Relaxed structures: F-43m GaN(111)B on R-3m B6As(0001)

4 cells of GaN(111)B on 1 of B6As(0001), with [10-1] along [11-20]; the film is strained by −3.6% and −3.6% in the plane and +1.6% along its normal. The learned potential PET-MAD placed the film on the substrate, for up to three pairs of terminations. DFT then relaxed up to 6 Å on each side of the interface, with the rest of the substrate held and the rest of the film rigid, and the same atoms of each slab alone.

The interface (10 As, 60 B, 36 Ga and 36 N atoms), relaxed in r2SCAN+rVV10:
142
Lattice="6.13 0 0 -3.065 5.3088 0 0 0 56" pbc="T T F"
B 0 0.933 6.545
B -2.26 4.849 6.54
B 2.264 4.848 6.545
As 3.064 1.768 6.577
B 1.479 0.855 7.436
B 4.652 0.855 7.436
B 3.068 3.601 7.431
B -0.001 1.635 8.093
B -1.648 4.491 8.086
B 1.65 4.491 8.088
As 0.001 3.541 8.578
B 0.955 0.548 9.149
B 5.174 0.55 9.15
B 3.067 4.204 9.146
B 2.111 1.218 10.301
B 4.018 1.218 10.301
B 3.065 2.868 10.299
As 0 3.538 10.963
B 3.065 0.173 11.374
B 1.682 2.568 11.374
B 4.448 2.568 11.374
B 1.682 0.971 12.038
B 4.448 0.971 12.038
B 3.065 3.366 12.038
As 0 0 12.492
B 3.065 0.673 13.114
B 2.116 2.318 13.114
B 4.015 2.318 13.114
B -0.949 2.991 14.257
B 0.949 2.991 14.257
B 0 4.636 14.257
As 0 0 14.88
B 0 1.942 15.333
B -1.383 4.338 15.333
B 1.383 4.338 15.333
B -1.383 2.741 15.998
B 1.383 2.741 15.998
B 0 5.136 15.998
As 3.065 1.77 16.451
B 0 2.443 17.074
B -0.949 4.087 17.074
B 0.95 4.087 17.074
B 0 1.096 18.216
B -2.115 4.761 18.216
B 2.115 4.761 18.216
As 3.065 1.77 18.839
B 1.383 0.798 19.293
B 4.747 0.798 19.293
B 3.065 3.712 19.293
B 0 1.597 19.957
B -1.682 4.51 19.957
B 1.682 4.51 19.957
As 0 3.539 20.4
B 0.951 0.55 21.034
B 5.178 0.55 21.033
B 3.064 4.211 21.034
B 2.115 1.221 22.181
B 4.013 1.222 22.18
B 3.065 2.867 22.181
As 0 3.539 22.786
B 3.064 0.158 23.257
B 1.67 2.575 23.26
B 4.46 2.576 23.258
B 1.653 0.953 23.896
B 4.476 0.954 23.891
B 3.065 3.401 23.897
As 6.125 0.004 24.441
B 3.067 0.72 24.953
B 2.161 2.291 24.953
B 3.974 2.292 24.953
N 3.071 0.05 26.333
N 1.585 2.622 26.334
N 4.556 2.62 26.334
Ga 0.008 1.634 27.013
Ga -1.638 4.481 27.025
Ga 1.652 4.481 27.015
Ga 3.07 1.764 27.276
N 0.005 1.772 28.994
N -1.516 4.411 29.002
N 1.53 4.413 28.996
N 3.07 1.764 29.134
Ga 1.513 0.864 29.739
Ga 4.628 0.864 29.739
Ga 0.008 3.531 29.713
Ga 3.071 3.562 29.74
N 1.537 0.879 31.667
N 4.602 0.879 31.667
N 0.005 3.533 31.667
N 3.07 3.533 31.667
Ga -1.528 2.649 32.37
Ga 1.537 2.649 32.37
Ga -3.06 5.303 32.37
Ga 0.005 5.303 32.37
N -1.528 2.649 34.305
N 1.537 2.649 34.305
N -3.061 5.303 34.305
N 0.004 5.303 34.305
Ga 0.005 1.764 35.008
Ga 3.07 1.764 35.008
Ga -1.528 4.418 35.008
Ga 1.537 4.418 35.008
N 0.005 1.764 36.943
N 3.069 1.764 36.943
N -1.528 4.418 36.943
N 1.537 4.418 36.943
Ga 1.537 0.879 37.645
Ga 4.602 0.879 37.645
Ga 0.005 3.534 37.645
Ga 3.07 3.534 37.645
N 1.537 0.879 39.58
N 4.602 0.879 39.58
N 0.005 3.533 39.58
N 3.07 3.533 39.58
Ga -1.528 2.649 40.283
Ga 1.537 2.649 40.283
Ga -3.06 5.303 40.283
Ga 0.005 5.303 40.283
N -1.528 2.649 42.218
N 1.537 2.649 42.218
N -3.061 5.303 42.218
N 0.004 5.303 42.218
Ga 0.005 1.764 42.921
Ga 3.07 1.764 42.921
Ga -1.528 4.418 42.921
Ga 1.537 4.418 42.921
N -1.48 4.444 44.85
N 3.07 1.708 44.85
N 0.006 1.762 44.913
N 1.492 4.444 44.851
Ga 3.071 3.532 45.34
Ga 1.529 0.884 45.618
Ga 4.613 0.884 45.618
Ga 0.006 3.521 45.618
N 3.075 3.529 47.131
N 1.495 0.903 47.702
N 4.651 0.902 47.702
N 0.008 3.479 47.704
Ga 0.008 5.301 48
Ga 1.733 2.757 48.296
Ga 4.415 2.757 48.296
Ga 3.073 5.078 48.293
N 3.074 3.529 49.612

The strained slab of F-43m GaN(111)B alone (36 Ga and 36 N atoms), relaxed in r2SCAN+rVV10:
72
Lattice="6.13 0 0 -3.065 5.3088 0 0 0 38.4" pbc="T T F"
N 3.063 0.025 7.63
N 1.557 2.632 7.631
N 4.568 2.633 7.63
Ga 3.063 1.763 8.236
Ga -0.003 1.951 8.275
Ga -1.373 4.324 8.274
Ga 1.367 4.323 8.275
N -0.002 1.739 10.219
N -1.556 4.43 10.219
N 1.552 4.43 10.22
N 3.062 1.764 10.252
Ga 1.544 0.886 10.91
Ga 4.582 0.886 10.91
Ga -0.003 3.533 10.907
Ga 3.063 3.518 10.91
N 1.53 0.879 12.852
N 4.595 0.879 12.852
N -0.002 3.533 12.852
N 3.063 3.533 12.852
Ga 1.531 2.649 13.555
Ga 4.596 2.649 13.555
Ga -0.002 5.303 13.555
Ga 3.063 5.303 13.555
N 1.53 2.649 15.489
N 4.595 2.649 15.489
N -0.002 5.303 15.489
N 3.063 5.303 15.489
Ga -0.002 1.764 16.192
Ga 3.063 1.764 16.192
Ga -1.534 4.418 16.192
Ga 1.531 4.418 16.192
N -0.002 1.764 18.127
N 3.063 1.764 18.127
N -1.535 4.418 18.127
N 1.53 4.418 18.127
Ga 1.531 0.879 18.83
Ga 4.596 0.879 18.83
Ga -0.002 3.534 18.83
Ga 3.063 3.534 18.83
N 1.53 0.879 20.765
N 4.595 0.879 20.765
N -0.002 3.533 20.765
N 3.063 3.533 20.765
Ga 1.531 2.649 21.467
Ga 4.596 2.649 21.467
Ga -0.002 5.303 21.467
Ga 3.063 5.303 21.467
N 1.53 2.649 23.402
N 4.595 2.649 23.402
N -0.002 5.303 23.402
N 3.063 5.303 23.402
Ga -0.002 1.764 24.105
Ga 3.063 1.764 24.105
Ga -1.534 4.418 24.105
Ga 1.531 4.418 24.105
N 3.064 1.708 26.035
N -1.486 4.444 26.034
N 1.485 4.444 26.035
N 0 1.762 26.097
Ga 3.065 3.532 26.524
Ga 1.523 0.884 26.802
Ga 4.606 0.884 26.802
Ga -0.001 3.521 26.802
N 3.068 3.529 28.315
N 1.488 0.903 28.887
N 4.644 0.902 28.887
N 0.002 3.479 28.888
Ga 0.001 5.301 29.184
Ga 1.727 2.757 29.481
Ga 4.408 2.757 29.48
Ga 3.067 5.078 29.477
N 3.067 3.529 30.796
